Relaxed structures from a DFT study of one Ne atom in amorphous sp²-bonded BN

They can include metastable forms, forms that only their symmetry keeps from distorting, and reference structures, such as a clean host or a free molecule. Many lattices were held, and may come from another functional. Learned potentials proposed many of the starting structures, and made any amorphous part.

A cell of the film with one added Ne (66 B, 66 N and 1 Ne atoms), relaxed in r2SCAN+rVV10:
133
Lattice="10.8452 0.2062 -0.0122 0.2051 10.6247 0.0853 -0.0116 0.0853 10.9186" pbc="T T T"
N 4.729 0.265 0.1
N 6.768 1.625 0.136
B 10.403 2.663 0.252
N 2.488 3.757 0.265
B 3.381 4.911 0.365
N 10.795 1.308 0.631
B 1.029 7.729 0.607
B 1.377 1.16 0.923
N 10.562 7.461 0.888
B 10.13 10.765 0.945
N 8.866 4.974 1.039
B 5.658 5.636 0.991
B 3.194 8.924 1.134
N 0.098 3.498 1.163
N 4.445 4.927 1.331
B 1.486 3.71 1.367
B 6.943 1.246 1.525
N 1.986 8.22 1.605
Ne 6.949 8.72 1.601
B 4.986 10.558 1.558
B 10.017 4.575 1.826
B 8.109 5.998 1.788
N 6.674 5.917 2.001
N 4.072 9.57 2.079
N 1.98 1.228 2.236
B 10.032 7.616 2.205
N 5.787 0.669 2.257
N 8.11 1.712 2.309
N 9.733 10.361 2.329
B 2.858 2.409 2.502
B 4.519 4.111 2.538
N 2.13 3.722 2.635
N 4.23 2.633 2.668
N 8.864 6.918 2.665
B 5.425 1.857 2.964
B 1.524 7.903 2.988
B 8.899 0.74 3.051
N 10.242 4.965 3.227
N 10.918 8.306 3.162
B 10.731 9.716 3.184
B 1.748 0.41 3.41
B 7.765 2.648 3.353
B 6.246 5.736 3.402
B 3.926 9.69 3.549
N 5.3 4.665 3.587
B 9.528 6.127 3.713
N 6.4 2.565 3.771
B 1.714 3.958 4
N 0.719 10.421 4.036
N 3.004 0.128 4.095
B 10.178 3.727 4.067
N 2.267 7.351 4.061
N 8.832 3.219 4.23
B 3.687 7.464 4.444
N 4.45 8.701 4.43
B 5.759 3.642 4.507
N 9.1 0.828 4.557
N 0.653 3.102 4.62
N 2.448 4.979 4.659
N 6.748 6.375 4.651
B 10.481 0.643 4.936
B 1.698 6.228 4.868
N 9.329 6.339 5.135
B 8.644 2.108 5.223
N 4.316 6.428 5.177
B 3.263 0.547 5.445
B 7.942 6.003 5.404
B 1.171 2.063 5.478
B 5.654 6.908 5.462
B 3.47 5.355 5.607
N 2.603 1.808 5.823
B 4.854 9.079 5.8
N 5.746 3.627 5.948
N 0.191 1.176 6.12
N 0.884 6.137 6.085
B 10.298 6.224 6.215
B 7.198 3.788 6.309
N 8 2.518 6.426
N 5.675 8.053 6.436
N 4.386 10.37 6.357
N 7.705 5.098 6.546
B 5.232 2.478 6.713
N 5.968 1.258 7.048
N 3.155 5.232 7.031
B 1.782 5.705 7.227
B 2.782 2.07 7.276
B 4.98 0.203 7.439
B 7.307 1.688 7.429
B 0.364 1.262 7.541
N 4.056 2.611 7.627
N 9.762 5.974 7.555
B 8.374 5.582 7.722
B 4.279 5.527 7.921
B 5.571 7.745 7.87
N 1.678 1.663 8.12
N 4.547 6.901 8.435
N 5.235 4.588 8.547
N 10.172 1.231 8.575
N 1.239 5.857 8.556
B 10.649 5.961 8.675
N 7.783 1.806 8.774
B 4.614 3.301 8.806
N 6.661 8.209 8.751
N 5.155 10.152 8.809
N 7.549 5.882 8.902
B 9.169 2.209 9.1
B 6.487 9.547 9.164
B 6.24 5.452 9.325
B 7.657 7.342 9.304
B 1.734 0.971 9.409
N 1.329 10.232 9.527
B 10.748 10.794 9.567
B 1.947 6.521 9.655
B 7.325 1.035 9.917
B 4.463 6.571 9.89
N 7.538 10.179 9.885
N 10.062 5.81 9.997
B 2.032 9.067 9.951
N 4.454 2.647 10.11
N 9.523 3.228 10.116
N 1.338 7.78 10.085
N 8.719 7.945 10.094
B 4.386 10.109 10.111
B 8.689 9.403 10.238
N 3.188 6.081 10.343
N 5.71 6.178 10.521
B 3.043 2.672 10.622
B 9.366 4.712 10.566
B 9.791 7.115 10.627
N 3.372 9.185 10.576
N 9.848 10.207 10.63
N 2.195 1.496 10.656
B 5.293 1.626 10.679

A cell of the film with one added Ne (66 B, 66 N and 1 Ne atoms), relaxed in r2SCAN+rVV10:
133
Lattice="10.8452 0.2062 -0.0122 0.2051 10.6247 0.0853 -0.0116 0.0853 10.9186" pbc="T T T"
N 4.742 0.274 0.095
N 6.777 1.648 0.132
B 10.427 2.664 0.244
N 2.506 3.752 0.261
B 3.398 4.906 0.361
N 10.819 1.308 0.622
B 1.042 7.733 0.601
B 1.402 1.156 0.905
N 10.575 7.466 0.881
B 10.151 10.767 0.932
N 8.887 4.977 1.026
B 5.674 5.643 0.984
B 3.217 8.918 1.122
N 0.118 3.498 1.161
N 4.467 4.923 1.325
B 1.508 3.704 1.366
B 6.965 1.243 1.515
B 5.022 10.54 1.546
N 2.003 8.225 1.595
B 10.032 4.574 1.819
B 8.126 6.005 1.773
N 6.69 5.932 1.991
N 4.113 9.544 2.063
N 5.822 0.643 2.249
N 2.016 1.218 2.213
B 10.048 7.618 2.198
N 8.134 1.705 2.299
N 9.753 10.351 2.31
B 2.89 2.401 2.483
B 4.558 4.095 2.523
N 4.265 2.618 2.643
N 2.159 3.712 2.63
N 8.879 6.921 2.652
B 8.923 0.729 3.037
B 5.452 1.833 2.956
B 1.546 7.899 2.975
N 10.251 4.961 3.224
N 10.939 8.298 3.155
B 10.756 9.708 3.159
B 1.784 0.396 3.383
B 7.785 2.629 3.351
B 6.273 5.728 3.395
B 3.962 9.668 3.532
N 5.343 4.644 3.573
B 9.547 6.133 3.701
N 6.42 2.534 3.777
B 1.734 3.944 3.994
N 2.293 7.337 4.038
N 0.753 10.408 4.001
N 3.039 0.11 4.071
B 10.199 3.714 4.056
N 8.852 3.205 4.225
B 3.713 7.444 4.425
N 4.478 8.681 4.419
N 9.134 0.812 4.54
B 5.8 3.629 4.504
N 0.673 3.073 4.599
N 2.445 4.97 4.67
N 6.771 6.355 4.654
B 10.518 0.617 4.911
B 1.711 6.232 4.857
N 9.353 6.38 5.118
B 8.676 2.087 5.214
N 4.336 6.405 5.161
B 3.301 0.535 5.419
B 1.204 2.03 5.449
B 7.979 6.006 5.395
B 5.673 6.887 5.459
B 3.474 5.351 5.607
N 2.64 1.798 5.793
B 4.882 9.064 5.787
N 5.806 3.632 5.947
N 0.24 1.126 6.095
N 0.899 6.189 6.076
B 10.307 6.348 6.21
B 7.258 3.782 6.308
N 4.423 10.363 6.335
N 8.044 2.499 6.422
N 5.692 8.034 6.432
N 7.788 5.087 6.54
B 5.276 2.483 6.703
N 6 1.257 7.04
N 3.157 5.249 7.032
B 2.821 2.051 7.249
B 1.787 5.745 7.22
Ne 10.691 3.775 7.344
B 5.004 0.206 7.424
B 7.342 1.677 7.425
B 0.412 1.208 7.517
N 4.086 2.618 7.599
N 9.741 6.194 7.554
B 8.386 5.669 7.708
B 4.282 5.541 7.919
B 5.579 7.751 7.87
N 1.732 1.608 8.091
N 4.551 6.915 8.437
N 5.244 4.601 8.534
N 1.237 5.889 8.543
N 10.208 1.223 8.554
B 10.637 6.069 8.661
N 7.816 1.796 8.771
B 4.63 3.308 8.784
N 6.659 8.23 8.755
N 5.161 10.174 8.802
N 7.548 5.913 8.886
B 9.204 2.2 9.089
B 6.487 9.565 9.172
B 6.247 5.465 9.312
B 7.647 7.362 9.317
B 1.767 0.952 9.393
N 1.345 10.223 9.526
B 10.766 10.788 9.556
B 1.956 6.522 9.651
B 7.339 1.046 9.921
B 4.47 6.578 9.889
B 2.05 9.062 9.945
N 7.534 10.19 9.908
N 10.061 5.832 9.979
N 4.467 2.651 10.087
N 9.555 3.228 10.103
N 1.354 7.782 10.085
N 8.702 7.955 10.126
B 4.396 10.121 10.103
N 3.196 6.077 10.339
B 8.686 9.413 10.256
N 5.72 6.186 10.515
N 2.214 1.495 10.634
B 3.058 2.672 10.602
B 9.393 4.717 10.55
B 9.782 7.123 10.636
N 3.391 9.185 10.567
N 9.857 10.213 10.617
B 5.304 1.637 10.671

A cell of the film with one added Ne (66 B, 66 N and 1 Ne atoms), relaxed in r2SCAN+rVV10:
133
Lattice="10.8452 0.2062 -0.0122 0.2051 10.6247 0.0853 -0.0116 0.0853 10.9186" pbc="T T T"
N 4.708 0.288 0.099
N 6.737 1.655 0.16
B 10.399 2.664 0.29
N 2.492 3.774 0.287
B 3.387 4.927 0.366
B 1.015 7.745 0.611
N 10.785 1.308 0.674
N 10.555 7.47 0.903
B 1.37 1.163 0.959
B 5.668 5.684 0.968
B 10.121 10.763 0.981
N 8.872 4.979 1.073
B 3.187 8.933 1.123
N 0.108 3.504 1.192
N 4.47 4.949 1.31
B 1.501 3.719 1.397
B 6.943 1.228 1.533
B 5.007 10.532 1.543
N 1.975 8.245 1.599
B 8.119 6.023 1.794
B 10.021 4.572 1.858
N 6.677 5.984 1.975
N 4.092 9.548 2.06
B 10.036 7.628 2.225
N 5.813 0.605 2.263
N 1.988 1.224 2.263
N 8.112 1.694 2.314
N 9.729 10.347 2.361
B 2.882 2.409 2.472
N 4.279 2.615 2.513
B 4.606 4.085 2.468
N 2.143 3.711 2.671
N 8.874 6.924 2.687
B 5.434 1.819 2.926
B 1.532 7.955 2.987
B 8.879 0.716 3.075
N 10.925 8.312 3.181
B 10.73 9.722 3.222
N 10.241 4.955 3.266
B 1.753 0.399 3.435
B 7.759 2.606 3.373
B 6.276 5.732 3.376
N 5.384 4.62 3.539
B 3.966 9.678 3.53
B 9.535 6.135 3.737
N 6.388 2.497 3.79
B 1.644 4.014 4.002
B 10.166 3.712 4.11
N 2.276 7.476 4.085
N 0.71 10.437 4.077
N 3.218 10.705 4.177
N 8.821 3.19 4.257
B 3.713 7.496 4.407
N 4.531 8.697 4.397
B 5.827 3.625 4.506
N 9.063 0.794 4.578
N 2.307 5.115 4.627
N 6.764 6.342 4.643
N 0.65 3.088 4.662
Ne 3.716 3.175 4.85
B 1.637 6.374 4.879
B 10.444 0.631 4.972
N 4.318 6.412 5.095
N 9.331 6.372 5.153
B 8.644 2.079 5.259
B 7.954 5.995 5.413
B 5.661 6.867 5.435
B 3.232 0.44 5.471
B 1.116 2.008 5.514
B 3.385 5.44 5.558
B 4.909 9.046 5.782
N 2.489 1.592 5.911
N 5.819 3.614 5.956
N 0.859 6.299 6.125
N 0.086 1.192 6.169
B 10.284 6.312 6.246
B 7.242 3.774 6.334
N 5.694 7.996 6.423
N 4.419 10.313 6.355
N 8.029 2.497 6.473
N 7.744 5.089 6.555
B 5.252 2.472 6.713
N 3.119 5.298 6.986
N 5.966 1.25 7.063
B 1.754 5.791 7.23
B 2.741 2.002 7.302
B 4.986 0.179 7.437
B 7.307 1.678 7.46
B 0.305 1.274 7.588
N 4.017 2.613 7.573
N 9.75 6.04 7.581
B 8.375 5.605 7.732
B 4.249 5.556 7.888
B 5.574 7.735 7.861
N 1.618 1.688 8.17
N 4.527 6.921 8.425
N 5.19 4.606 8.518
N 10.129 1.232 8.625
N 1.226 5.866 8.572
B 10.635 5.987 8.698
N 6.654 8.22 8.748
N 7.751 1.804 8.813
B 4.572 3.311 8.764
N 5.146 10.159 8.819
N 7.53 5.888 8.898
B 9.136 2.211 9.149
B 6.47 9.548 9.187
B 6.212 5.464 9.301
B 7.634 7.345 9.322
B 1.69 0.988 9.45
N 1.297 10.245 9.562
B 10.714 10.794 9.605
B 1.934 6.533 9.668
B 4.445 6.591 9.878
N 7.503 10.177 9.943
B 7.29 1.038 9.953
N 10.045 5.814 10.018
B 2.012 9.08 9.958
N 4.424 2.655 10.071
N 1.323 7.793 10.091
N 8.685 7.942 10.138
B 4.369 10.128 10.109
N 9.507 3.228 10.159
N 3.178 6.099 10.349
B 8.657 9.402 10.292
N 5.7 6.206 10.495
B 3.027 2.687 10.625
B 9.362 4.713 10.597
N 3.358 9.199 10.569
N 2.176 1.513 10.686
B 5.266 1.652 10.68
B 9.768 7.117 10.655
N 9.821 10.206 10.671

A cell of the film (66 B and 66 N atoms), relaxed in r2SCAN+rVV10:
132
Lattice="10.8452 0.2062 -0.0122 0.2051 10.6247 0.0853 -0.0116 0.0853 10.9186" pbc="T T T"
B 10.387 2.797 0.063
N 6.854 1.606 0.156
N 10.862 1.436 0.423
N 2.541 3.657 0.408
B 10.063 0.228 0.64
B 3.366 4.863 0.554
B 1.054 7.774 0.666
B 1.437 1.264 0.765
N 8.744 5.04 0.95
N 10.619 7.46 0.977
N 10.854 3.776 1.059
B 5.63 5.701 1.062
B 3.196 8.975 1.119
B 1.367 3.735 1.376
B 4.963 10.645 1.434
N 4.441 5.012 1.525
B 6.911 1.268 1.561
N 1.984 8.323 1.639
B 9.831 4.508 1.761
B 8.072 6.064 1.764
N 6.637 6.135 2.012
N 4.099 9.642 2.018
N 2.083 1.381 2.076
N 9.908 10.399 2.063
N 5.648 0.817 2.166
B 10.04 7.587 2.286
B 2.86 2.634 2.402
N 8.022 1.576 2.47
N 1.985 3.852 2.64
B 4.749 4.134 2.656
N 8.881 6.86 2.717
N 4.206 2.789 2.809
B 9.035 0.631 2.898
B 1.46 7.955 3.002
B 10.853 9.761 2.975
B 5.296 1.85 3.109
B 1.933 0.529 3.214
N 9.902 4.699 3.239
N 10.872 8.353 3.208
B 6.376 5.809 3.448
B 3.945 9.763 3.491
N 5.753 4.545 3.612
B 7.664 2.333 3.659
B 9.378 5.931 3.751
N 1.003 10.364 3.76
N 3.188 0.326 3.996
B 1.608 3.946 4.008
N 2.171 7.224 3.974
N 6.269 2.297 4.071
B 10.023 3.485 4.141
B 3.602 7.368 4.209
N 9.394 0.502 4.327
N 4.233 8.685 4.39
N 8.784 2.848 4.497
N 0.601 3.014 4.604
B 10.754 0.449 4.738
B 5.958 3.57 4.695
N 6.734 6.512 4.746
N 2.266 4.9 4.844
N 4.34 6.314 4.767
B 1.554 6.216 4.873
B 8.757 1.492 5.234
N 9.202 6.116 5.2
B 3.338 0.665 5.382
B 1.245 2.012 5.418
B 5.522 6.87 5.392
B 3.365 5.521 5.484
B 7.823 6.044 5.587
N 2.705 1.909 5.807
B 4.5 8.995 5.785
N 0.393 0.949 5.976
N 5.795 3.679 6.124
N 0.719 6.29 6.075
B 10.191 6.129 6.248
N 4.314 10.321 6.334
N 8.104 1.244 6.359
N 5.08 7.81 6.591
N 3.093 6.037 6.813
B 5.179 2.538 6.864
N 7.42 5.474 6.88
B 6.315 4.556 7.144
N 5.761 1.275 7.246
B 1.672 6.059 7.18
B 2.793 2.225 7.269
B 0.405 1.214 7.394
B 7.317 1.355 7.416
B 4.025 6.921 7.388
B 5.175 10.71 7.465
N 9.767 5.824 7.615
N 3.989 2.898 7.695
B 8.394 5.583 7.916
N 1.675 1.722 8.029
B 5.468 8.081 8.188
N 10.193 1.258 8.419
N 5.83 4.366 8.54
N 1.259 5.974 8.524
N 5.269 9.715 8.646
B 10.699 5.937 8.719
N 4.414 7.172 8.695
N 6.849 8.036 8.745
N 7.765 1.787 8.758
B 4.743 3.4 8.851
B 9.141 2.224 8.992
B 6.695 9.402 9.139
B 1.787 0.99 9.28
N 7.865 5.661 9.332
B 7.819 7.234 9.431
N 1.399 10.239 9.369
B 10.799 10.813 9.366
B 6.436 5.258 9.521
B 1.931 6.519 9.726
B 7.397 1.034 9.914
B 4.373 6.405 9.924
B 2.046 9.083 9.908
N 7.611 10.145 9.883
N 9.466 3.311 9.958
B 4.468 9.986 10.044
N 10.234 5.829 10.059
N 1.362 7.8 10.145
N 4.544 2.752 10.157
N 8.835 7.932 10.16
B 8.805 9.398 10.209
B 9.075 4.903 10.355
N 2.301 1.487 10.517
N 3.125 5.971 10.453
N 5.653 5.974 10.516
N 9.97 10.226 10.458
B 5.395 1.666 10.635
B 3.115 2.666 10.604
N 3.385 9.191 10.556
B 9.94 7.105 10.685
N 4.816 0.327 10.834

A cell of the film with one added Ne (66 B, 66 N and 1 Ne atoms), relaxed in r2SCAN+rVV10:
133
Lattice="11.0227 0.1181 -0.1076 0.1156 10.664 0.1568 -0.1071 0.159 11.0106" pbc="T T T"
N 5.838 4.477 0.114
B 5.744 10.069 0.156
N 8.466 4.014 0.325
B 9.56 4.979 0.317
B 2.4 0.996 0.444
N 10.794 2.91 0.375
B 9.245 2.788 0.473
N 3.336 4.392 0.549
N 8.635 1.467 0.627
N 8.202 7.72 0.555
B 7.118 4.543 0.82
B 4.646 4.985 0.828
N 2.145 2.308 0.977
B 10.253 9.413 1.048
B 7.782 9.024 1.091
B 3.548 9.584 1.227
N 6.378 9.412 1.274
B 0.736 2.169 1.364
N 8.889 9.806 1.396
B 2.757 3.508 1.53
N 9.702 5.832 1.513
B 8.812 7.042 1.637
N 2.516 10.539 1.58
B 8.852 0.496 1.713
N 4.804 6.068 1.717
N 4.113 8.439 1.943
N 7.161 5.322 2.022
B 5.568 8.53 2.087
N 0.35 9.463 2.057
B 6.114 6.295 2.247
B 1.184 10.623 2.199
B 3.815 7.022 2.253
N 0.474 1.262 2.443
Ne 5.536 1.913 2.4
B 10.959 5.889 2.383
B 8.479 5.584 2.733
N 0.506 7.038 2.821
B 11.057 8.562 2.906
N 2.7 3.714 3.006
N 8.62 7.089 3.043
N 6.25 7.572 2.977
N 9.296 0.558 3.1
N 0.247 4.436 3.055
B 10.368 1.525 3.259
N 2.937 6.562 3.285
B 10.078 3.905 3.529
B 1.463 3.861 3.707
N 8.842 4.579 3.723
B 1.7 7.153 3.66
B 7.509 7.655 3.723
B 3.67 3.734 4.095
N 10.258 2.604 4.213
N 10.46 8.985 4.173
B 9.548 10.109 4.278
B 3.751 6.147 4.433
N 4.462 4.895 4.49
N 1.55 7.856 4.889
N 3.568 2.7 5.139
B 8.698 4.861 5.15
N 1.341 3.533 5.171
N 7.582 7.995 5.154
B 0.187 8.175 5.308
B 0.041 3.003 5.43
N 8.783 10.219 5.519
B 5.327 4.646 5.638
N 3.73 6.997 5.598
B 4.79 2.281 5.744
N 9.232 6.136 5.678
N 5.833 3.269 5.751
B 7.674 9.329 5.768
B 2.582 7.802 5.876
B 7.171 2.857 5.998
B 2.486 3.057 6.013
N 8.17 3.895 6.061
B 8.085 7 6.067
N 7.401 1.448 6.242
B 8.655 0.713 6.273
N 4.907 0.955 6.341
B 6.279 0.507 6.364
N 10.952 7.842 6.543
N 10.491 3.186 6.64
N 5.563 5.694 6.604
B 4.762 6.913 6.585
B 10.243 6.54 6.66
N 6.67 9.763 6.704
B 9.207 3.659 7.046
N 2.36 8.414 7.2
N 9.753 0.864 7.269
B 10.669 1.971 7.416
N 2.67 3.065 7.481
N 7.522 6.798 7.45
N 4.846 8.094 7.488
B 6.62 5.657 7.638
B 1.007 8.085 7.641
B 4.348 0.725 7.684
B 6.131 8.798 7.686
B 3.662 8.892 7.755
N 10.499 5.915 7.935
B 3.921 3.083 8.337
N 3.854 10.235 8.434
N 0.681 1.895 8.471
B 1.597 3.035 8.509
N 8.997 3.884 8.463
N 4.716 1.885 8.593
B 7.915 7.618 8.608
B 9.861 10.864 8.732
N 6.588 4.684 8.757
B 9.904 4.944 8.812
B 10.48 7.053 8.851
N 7.032 8.743 8.877
B 7.623 3.689 8.994
N 0.54 7.926 9.025
B 1.009 0.762 9.256
B 5.962 1.657 9.322
N 4.086 4.206 9.256
N 9.129 7.412 9.334
B 7.425 10.053 9.411
N 7.177 2.382 9.493
N 0.143 10.397 9.452
N 8.627 10.753 9.48
N 1.585 3.845 9.713
B 5.453 4.48 9.702
B 0.15 8.999 9.89
B 3.477 10.58 9.862
N 6.351 0.322 10.03
N 2.244 0.723 10.043
B 2.929 4.242 10.165
N 10.408 5.155 10.224
B 7.86 1.226 10.262
B 0.298 3.913 10.533
B 9.174 8.039 10.591
N 10.346 8.766 10.914
N 4.231 10.142 11.027

A cell of the film with one added Ne (66 B, 66 N and 1 Ne atoms), relaxed in r2SCAN+rVV10:
133
Lattice="11.0227 0.1181 -0.1076 0.1156 10.664 0.1568 -0.1071 0.159 11.0106" pbc="T T T"
N 5.839 4.472 0.103
B 5.744 10.063 0.144
N 8.467 4.009 0.313
B 9.56 4.975 0.305
B 2.401 0.991 0.433
N 10.795 2.905 0.361
B 9.246 2.783 0.461
N 3.336 4.389 0.536
N 8.201 7.716 0.544
N 8.636 1.461 0.617
B 7.119 4.538 0.808
B 4.646 4.981 0.815
N 2.146 2.303 0.964
B 10.254 9.408 1.039
B 7.782 9.019 1.081
B 3.549 9.579 1.215
N 6.377 9.408 1.263
B 0.736 2.164 1.351
N 8.889 9.8 1.388
B 2.758 3.504 1.517
N 9.702 5.829 1.5
B 8.812 7.037 1.626
N 2.517 10.534 1.568
B 8.854 0.491 1.704
N 4.805 6.064 1.704
N 4.114 8.435 1.933
N 7.162 5.318 2.01
N 0.35 9.458 2.047
B 5.569 8.525 2.077
B 6.115 6.29 2.235
B 3.815 7.018 2.241
B 1.184 10.619 2.187
N 0.474 1.258 2.429
B 10.96 5.885 2.369
B 8.48 5.579 2.722
N 0.507 7.034 2.809
B 11.058 8.557 2.896
N 2.703 3.71 2.993
N 0.25 4.433 3.039
N 8.621 7.084 3.031
N 6.25 7.568 2.966
N 9.3 0.553 3.091
B 10.371 1.522 3.247
N 2.938 6.557 3.274
B 10.082 3.902 3.516
B 1.701 7.146 3.649
B 1.466 3.86 3.694
N 8.845 4.574 3.71
B 7.51 7.65 3.712
B 3.673 3.733 4.082
N 10.264 2.602 4.2
N 10.46 8.977 4.163
B 9.551 10.102 4.269
B 3.754 6.143 4.42
N 4.468 4.892 4.474
N 1.549 7.845 4.881
N 3.57 2.703 5.13
B 8.701 4.855 5.137
N 7.583 7.99 5.143
N 1.343 3.538 5.16
B 0.186 8.166 5.298
Ne 1.491 0.291 5.391
B 0.046 3.002 5.418
N 8.785 10.213 5.51
B 5.331 4.642 5.623
N 3.732 6.99 5.587
B 4.791 2.279 5.732
N 5.837 3.264 5.734
N 9.234 6.13 5.666
B 7.675 9.324 5.757
B 2.582 7.79 5.868
B 7.174 2.851 5.985
B 2.488 3.061 6.002
N 8.174 3.888 6.048
B 8.086 6.994 6.055
N 7.402 1.442 6.23
B 8.656 0.708 6.263
N 4.906 0.951 6.328
B 6.279 0.503 6.351
N 10.951 7.836 6.534
N 10.496 3.181 6.628
N 5.566 5.688 6.591
B 4.765 6.906 6.573
B 10.243 6.535 6.65
N 6.67 9.759 6.691
B 9.211 3.652 7.034
N 2.361 8.4 7.193
N 9.752 0.86 7.26
B 10.67 1.966 7.405
N 7.525 6.791 7.439
N 2.67 3.061 7.47
N 4.848 8.087 7.476
B 6.622 5.651 7.626
B 1.007 8.076 7.633
B 4.347 0.719 7.672
B 6.131 8.793 7.673
B 3.663 8.883 7.744
N 10.499 5.909 7.925
B 3.921 3.078 8.325
N 3.853 10.229 8.421
N 0.683 1.889 8.46
B 1.597 3.03 8.497
N 8.998 3.877 8.451
N 4.717 1.88 8.58
B 7.916 7.612 8.597
N 6.589 4.677 8.745
B 9.862 10.858 8.722
B 9.904 4.938 8.8
B 10.48 7.045 8.844
N 7.033 8.737 8.863
B 7.624 3.681 8.982
N 0.54 7.918 9.017
B 1.01 0.756 9.244
N 4.087 4.201 9.244
B 5.963 1.65 9.309
N 9.129 7.406 9.325
B 7.426 10.047 9.399
N 0.144 10.39 9.44
N 7.178 2.375 9.482
N 8.628 10.747 9.471
N 1.585 3.84 9.701
B 5.455 4.474 9.691
B 3.477 10.573 9.85
B 0.15 8.993 9.88
N 6.351 0.316 10.018
N 2.245 0.717 10.031
B 2.93 4.238 10.152
N 10.409 5.151 10.211
B 7.861 1.22 10.251
B 0.298 3.909 10.52
B 9.174 8.035 10.581
N 10.345 8.762 10.904
N 4.231 10.133 11.013

A cell of the film with one added Ne (66 B, 66 N and 1 Ne atoms), relaxed in r2SCAN+rVV10:
133
Lattice="11.0227 0.1181 -0.1076 0.1156 10.664 0.1568 -0.1071 0.159 11.0106" pbc="T T T"
N 5.832 4.476 0.111
B 5.736 10.069 0.153
N 8.459 4.012 0.32
B 9.553 4.977 0.313
B 2.392 0.992 0.441
N 10.786 2.907 0.371
B 9.237 2.787 0.468
N 3.331 4.384 0.548
N 8.627 1.465 0.622
N 8.192 7.717 0.552
B 7.112 4.542 0.816
B 4.64 4.98 0.828
N 2.136 2.304 0.973
B 10.244 9.411 1.043
B 7.773 9.021 1.086
B 3.541 9.582 1.225
N 6.37 9.41 1.27
B 0.727 2.166 1.36
N 8.88 9.804 1.391
B 2.75 3.502 1.528
N 9.695 5.83 1.509
B 8.805 7.039 1.634
N 2.507 10.536 1.577
B 8.844 0.494 1.708
N 4.798 6.063 1.717
N 4.106 8.436 1.94
N 7.155 5.32 2.019
B 5.561 8.527 2.083
N 0.341 9.461 2.05
B 6.108 6.292 2.244
B 1.175 10.621 2.195
B 3.808 7.019 2.25
N 0.465 1.259 2.44
B 10.952 5.886 2.378
B 8.473 5.582 2.73
N 0.498 7.037 2.815
B 11.049 8.56 2.899
N 2.692 3.708 3.003
N 8.614 7.087 3.039
N 6.243 7.571 2.973
N 9.288 0.556 3.095
N 0.24 4.434 3.05
B 10.36 1.523 3.254
N 2.927 6.558 3.28
B 10.071 3.903 3.525
B 1.456 3.857 3.704
N 8.835 4.577 3.719
B 1.692 7.152 3.654
B 7.503 7.654 3.719
B 3.662 3.731 4.092
N 10.25 2.602 4.209
N 10.451 8.983 4.166
B 9.54 10.108 4.273
B 3.741 6.143 4.428
N 4.454 4.892 4.486
N 1.542 7.856 4.882
N 3.56 2.699 5.139
B 8.69 4.859 5.146
N 7.575 7.996 5.149
N 1.332 3.531 5.168
B 0.179 8.174 5.3
B 0.033 3.001 5.426
N 8.777 10.219 5.514
B 5.318 4.645 5.634
N 3.719 6.994 5.593
B 4.782 2.28 5.743
N 5.826 3.267 5.746
N 9.223 6.135 5.673
B 7.668 9.329 5.763
B 2.573 7.801 5.87
B 7.164 2.856 5.995
B 2.477 3.055 6.011
N 8.162 3.894 6.058
B 8.076 7 6.062
N 7.395 1.448 6.239
B 8.648 0.713 6.268
N 4.901 0.954 6.339
B 6.273 0.507 6.36
N 10.944 7.839 6.534
N 10.483 3.185 6.636
N 5.554 5.693 6.599
B 4.754 6.913 6.577
B 10.234 6.539 6.654
N 6.665 9.764 6.699
B 9.2 3.658 7.042
N 2.351 8.415 7.193
N 9.745 0.863 7.265
B 10.661 1.97 7.413
N 7.513 6.797 7.445
N 2.661 3.064 7.479
N 4.838 8.097 7.475
B 6.611 5.656 7.633
B 0.997 8.086 7.633
B 4.34 0.723 7.682
B 6.122 8.798 7.678
B 3.654 8.894 7.744
N 10.489 5.915 7.93
B 3.912 3.082 8.334
N 3.846 10.234 8.431
N 0.673 1.894 8.469
B 1.589 3.034 8.507
N 8.989 3.883 8.459
N 4.707 1.884 8.59
B 7.904 7.616 8.604
B 9.852 10.864 8.728
N 6.58 4.683 8.752
B 9.896 4.944 8.808
B 10.467 7.056 8.843
N 7.02 8.741 8.872
B 7.615 3.688 8.99
N 0.523 7.93 9.015
B 1 0.761 9.254
B 5.954 1.656 9.318
N 4.079 4.204 9.254
N 9.116 7.409 9.33
B 7.415 10.051 9.406
N 7.169 2.381 9.489
N 0.132 10.398 9.451
N 8.617 10.751 9.475
N 1.578 3.843 9.712
B 5.446 4.478 9.699
B 0.138 9 9.884
B 3.469 10.578 9.859
N 6.343 0.321 10.027
N 2.235 0.719 10.04
Ne 3.273 7.248 10.116
B 2.924 4.236 10.164
N 10.401 5.153 10.219
B 7.851 1.224 10.257
B 0.29 3.912 10.53
B 9.164 8.036 10.587
N 10.336 8.763 10.909
N 4.223 10.142 11.024
